Relaxed surfaces of InAlS3 (P61)

Miller indices refer to the conventional cell with roughly a = 6.8 Å, c = 18.0 Å. A slab's termination, or an adsorbate's site, needn't be the most stable one. Unless it was free, the lattice is the bulk crystal's, which may come from another functional.

A (0001) slab (6 Al, 6 In and 18 S atoms), relaxed in r2SCAN with the first 10 atoms held:
30
Lattice="6.7783 0 0 -3.3891 5.8701 0 0 0 30.1574" pbc="T T F"
S -1.051 2.175 13.158
S 1.975 0.032 13.286
In 4.519 0 13.492
S 2.374 3.725 13.799
Al 1.007 1.958 14.005
S 4.37 0.178 16.152
S 0.96 1.726 16.28
In 2.26 3.913 16.486
S -2.039 3.919 16.794
Al 5.586 1.851 16.999
S 2.514 4.144 7.053
S -0.942 5.855 7.283
S -1.141 2.138 7.715
In 1.411 2.124 7.764
Al -2.224 4.177 7.933
In 5.61 1.953 10.259
S 4.352 4.16 10.297
S 1.341 2.069 10.402
S 1.023 5.697 10.839
Al 2.175 0.072 10.943
S -0.845 1.801 19.289
In -2.079 4.046 19.406
S 2.465 0.443 19.547
S 2.084 3.997 19.563
Al 4.631 0.172 20.066
Al 2.243 3.924 21.938
In 2.118 0.346 22.079
S -2.274 3.955 22.123
S 4.689 0.094 22.348
S 1.228 2.33 23.052

A (11-20) slab (24 Al, 24 In and 72 S atoms), relaxed in r2SCAN:
120
Lattice="11.7403 0 0 0 17.9642 0 0 0 25.9764" pbc="T T F"
S 5.96 0.784 6.724
S 9.967 11.092 6.653
S 2.043 5.692 6.869
S 6.056 5.544 7.175
S 9.684 6.428 7.175
S 2.095 12.591 7.204
S 10.022 17.767 7.236
S 1.904 17.385 7.304
S 5.806 11.847 7.366
In 9.937 8.814 7.461
In 5.903 3.027 7.654
Al 2.02 3.757 7.778
In 1.793 15.054 7.94
Al 9.761 15.714 7.934
Al 5.815 9.789 7.953
S 0.095 2.717 8.127
S 3.894 8.753 8.212
In 0.003 11.593 8.23
S 7.639 15.353 8.212
Al 0.234 0.409 8.332
Al 7.809 6.467 8.325
In 7.641 0.168 8.366
In 3.92 6.111 8.385
Al 3.998 12.506 8.488
S 8.198 2.743 8.674
S 7.575 8.733 8.677
S 0.435 9.051 8.691
S 11.253 14.386 8.704
S 4.201 14.785 8.724
S 3.758 3.189 8.936
S 0.253 5.6 10.545
S 7.697 5.785 10.529
S 7.981 12.319 10.526
S 11.587 0.275 10.558
S 3.693 11.651 10.563
S 4.193 17.762 10.641
In 11.731 2.921 10.747
Al 7.924 3.529 10.717
In 7.748 14.996 10.732
In 3.866 8.998 10.755
Al 11.737 9.456 10.834
S 11.681 11.727 10.839
S 3.959 6.343 10.877
Al 4.062 15.488 10.867
S 7.836 17.649 10.863
S 5.968 2.809 11.627
S 9.813 8.618 11.624
S 1.959 15.281 11.63
Al 5.997 0.535 11.81
In 9.87 6 11.837
Al 1.908 6.467 11.786
In 5.855 11.977 11.806
Al 9.791 12.46 11.866
In 1.968 17.955 11.867
S 2.135 2.622 12.042
S 6.045 9.299 11.954
S 9.949 14.742 12.032
S 9.678 3.317 12.097
S 1.738 8.745 12.107
S 5.701 14.639 12.114
S 6.039 5.657 13.862
S 1.791 5.76 13.945
S 9.605 11.604 13.934
S 2.063 12.299 13.88
S 10.002 17.727 13.869
S 5.695 0.317 14.022
Al 1.95 3.478 14.11
In 9.772 8.973 14.109
In 1.871 14.982 14.139
In 5.886 2.995 14.171
Al 5.743 9.517 14.167
Al 9.833 15.449 14.19
S 9.782 6.299 14.346
S 5.772 11.791 14.349
S 1.927 17.6 14.353
Al 0.003 0.474 15.143
S 0.059 2.745 15.137
Al 7.678 6.506 15.109
S 3.904 8.667 15.114
S 7.782 15.325 15.099
In 7.874 0.015 15.221
In 3.992 6.014 15.244
In 0.01 11.903 15.229
S 7.548 8.78 15.336
Al 3.817 12.511 15.259
S 8.047 2.669 15.414
S 0.153 9.257 15.418
S 11.487 14.582 15.431
S 4.043 14.768 15.448
S 3.759 3.337 15.45
S 7.983 12.171 17.04
S 11.305 0.069 17.286
S 0.487 5.404 17.273
S 7.54 5.803 17.252
S 3.543 11.725 17.303
S 4.165 17.716 17.299
Al 7.742 3.524 17.489
In 4.099 9.15 17.611
Al 11.506 9.391 17.644
In 7.82 15.093 17.592
In 11.737 2.611 17.746
Al 3.931 15.449 17.651
S 4.101 6.371 17.764
S 11.645 11.699 17.85
S 7.846 17.735 17.765
Al 5.925 0.807 18.023
In 9.947 6.072 18.037
Al 1.979 6.732 18.042
Al 9.72 12.739 18.198
In 5.838 12.009 18.322
In 1.803 17.796 18.515
S 5.934 2.865 18.61
S 9.836 8.403 18.672
S 1.719 8.785 18.741
S 9.645 3.609 18.773
S 5.684 14.526 18.802
S 2.057 15.41 18.802
S 9.698 14.674 19.107
S 1.773 2.11 19.323
S 5.78 9.766 19.252

A (10-11) slab (12 Al, 12 In and 36 S atoms), relaxed in r2SCAN with the first 24 atoms held:
60
Lattice="6.7783 0 0 3.3891 18.899 0 0 0 25.3109" pbc="T T F"
Al 5.588 4.388 11.031
S 4.349 9.899 11.129
S 7.829 16.081 11.077
Al 5.771 16.954 11.134
Al 2.197 10.622 11.233
S 1.024 4.099 11.253
S 2.429 0.289 11.62
S 5.364 6.527 11.809
In 7.908 6.713 11.904
Al 4.581 0.934 11.962
S 2.374 12.735 12.089
S 4.404 3.145 12.52
S 7.759 9.297 12.561
S 4.404 16.209 12.75
S 5.754 12.757 13.675
In 4.519 18.704 13.763
S 5.428 0.096 13.864
S 2.374 6.339 14.038
Al 7.968 12.86 14.025
S 1.358 2.347 14.551
In 5.648 2.651 14.694
In 2.26 8.951 14.693
S 8.192 15.045 14.66
In 5.648 15.251 14.693
S 7.88 18.392 7.103
S 1.939 2.551 7.757
S 8.975 14.627 8.027
S 5.505 8.267 8.244
In 4.125 1.614 8.3
Al 4.194 14.751 8.838
S 4.857 4.132 8.94
In 8.84 17.332 9.045
S 4.72 16.855 9.094
In 2.363 4.461 9.196
In 5.858 10.425 9.216
S 8.218 11.121 9.174
S 5.453 13.104 9.449
S 2.315 7.018 9.669
S 5.777 0.743 10.131
Al 4.411 7.785 10.131
In 7.859 13.643 10.073
S 4.728 9.095 14.746
S 5.72 5.282 14.95
S 2.09 11.502 15.516
In 4.63 11.564 15.644
Al 7.673 6.036 15.715
S 5.692 17.73 15.743
Al 9.486 15.486 16.417
S 7.693 8.097 16.641
Al 2.12 2.565 16.677
S 4.495 14.299 16.682
S 4.41 2.586 16.877
Al 5.489 8.765 16.912
In 4.268 5.219 16.986
Al 4.167 18.348 17.244
S 1.77 4.723 17.342
S 9.082 17.257 17.588
S 5.49 10.823 17.756
S 1.107 1.316 18.23
S 4.583 7.218 18.249

A (10-10) slab (12 Al, 12 In and 36 S atoms), relaxed in r2SCAN with the first 30 atoms held:
60
Lattice="6.7783 0 0 0 17.9642 0 0 0 26.4681" pbc="T T F"
S 1.015 0.306 11.089
S 5.728 8.647 11.059
S 1.358 5.653 11.237
In 1.129 2.992 11.277
S 5.428 3.3 11.283
In 5.648 5.986 11.278
Al 1.007 9.494 11.276
Al 5.586 12.488 11.383
S 0.96 11.768 11.508
S 5.763 14.762 11.539
S 2.365 15.276 13.04
Al 2.199 6.5 13.127
S 4.37 11.641 13.057
S 1.975 8.774 13.202
In 4.519 8.98 13.234
In 2.259 17.962 13.234
Al 4.579 15.482 13.341
S 4.803 17.756 13.266
S 2.409 2.659 13.412
S 4.413 6.294 13.428
S 1.015 5.78 14.929
S 5.818 2.786 14.96
Al 1.192 3.506 15.085
Al 5.771 0.512 15.192
In 5.649 11.974 15.191
S 1.351 12.282 15.185
S 5.42 14.635 15.231
In 1.13 14.968 15.191
S 5.764 9.288 15.379
S 1.051 17.629 15.409
S 5.571 15.698 7.206
S 5.579 2.619 7.368
S 1.536 17.805 7.485
Al 0.868 15.759 7.865
In 5.755 0.357 7.972
S 2.054 14.23 8.786
S 4.692 5.856 9.015
S 2.483 2.843 9.137
Al 4.68 3.683 9.173
S 2.147 9.272 9.35
S 4.831 12.374 9.253
Al 2.465 0.645 9.448
In 4.396 14.997 9.403
In 2.502 11.603 9.541
S 4.379 17.557 9.897
S 2.399 8.575 16.571
In 4.276 2.621 16.927
Al 4.313 9.627 17.02
S 4.631 0.289 17.118
In 2.382 6.014 17.065
S 1.947 3.392 17.215
S 4.295 11.826 17.331
Al 2.098 12.665 17.295
S 2.086 14.839 17.453
S 4.724 5.248 17.682
In 1.023 9.339 18.496
Al 5.91 6.776 18.603
S 5.243 8.823 18.983
S 1.2 11.601 19.1
S 1.207 6.716 19.262
